Relaxed structures: Im-3m W(100) on Cmcm InBr(010)

2 cells of W(100) on 1 of InBr(010), with [011] along [100]; the film is strained by +1.6% and +0.7% in the plane and −0.7% along its normal. The learned potential PET-MAD placed the film on the substrate, for up to three pairs of terminations. DFT then relaxed up to 6 Å on each side of the interface, with the rest of the substrate held and the rest of the film rigid, and the same atoms of each slab alone.

The interface (8 Br, 8 In and 16 W atoms), relaxed in r2SCAN+rVV10:
32
Lattice="4.4992 0 0 0 4.5398 0 0 0 48" pbc="T T F"
In 0.002 3.402 6.667
Br 2.249 1.142 7.255
Br 0 3.412 9.658
In 2.25 1.138 10.239
In 2.25 3.405 12.81
Br 0 1.135 13.404
Br 2.25 3.405 15.795
In 0 1.135 16.389
In 0 3.405 18.918
Br 2.25 1.135 19.512
Br 0 3.405 21.903
In 2.25 1.135 22.497
In 2.266 3.396 24.935
Br 0.022 1.159 25.663
Br 2.194 3.355 28.141
In 0.326 1.469 28.658
W 2.917 2.064 30.523
W 0.931 4.101 30.521
W 0.767 1.924 32.005
W 3.067 4.236 31.994
W 3.038 1.95 33.609
W 0.8 4.212 33.609
W 0.8 1.953 35.147
W 3.047 4.22 35.143
W 3.046 1.949 36.744
W 0.797 4.219 36.744
W 0.797 1.95 38.27
W 3.047 4.22 38.27
W 3.049 1.95 39.915
W 0.8 4.22 39.915
W 0.804 1.95 41.28
W 3.053 4.219 41.28

The slab of Cmcm InBr(010) alone (8 Br and 8 In atoms), relaxed in r2SCAN+rVV10:
16
Lattice="4.4992 0 0 0 4.5398 0 0 0 35.84" pbc="T T F"
In 0.002 3.402 6.931
Br 2.249 1.142 7.519
Br 0 3.412 9.921
In 2.25 1.138 10.502
In 2.25 3.405 13.074
Br 0 1.135 13.668
Br 2.25 3.405 16.059
In 0 1.135 16.653
In 0 3.405 19.182
Br 2.25 1.135 19.775
Br 0 3.405 22.167
In 2.25 1.135 22.76
In 2.245 3.406 25.337
Br 4.494 1.128 25.918
Br 2.241 3.394 28.314
In 4.486 1.124 28.909

The strained slab of Im-3m W(100) alone (16 W atoms), relaxed in r2SCAN+rVV10:
16
Lattice="4.4992 0 0 0 4.5398 0 0 0 24" pbc="T T F"
W 0.848 0.042 6.624
W 3.102 1.716 6.623
W 0.851 2.057 8.093
W 3.099 4.241 8.093
W 3.1 1.999 9.681
W 0.85 4.299 9.681
W 0.85 2.016 11.221
W 3.1 4.282 11.221
W 3.1 2.014 12.817
W 0.85 4.284 12.817
W 0.851 2.014 14.343
W 3.1 4.284 14.343
W 3.103 2.015 15.989
W 0.853 4.285 15.989
W 0.857 2.014 17.354
W 3.107 4.284 17.354
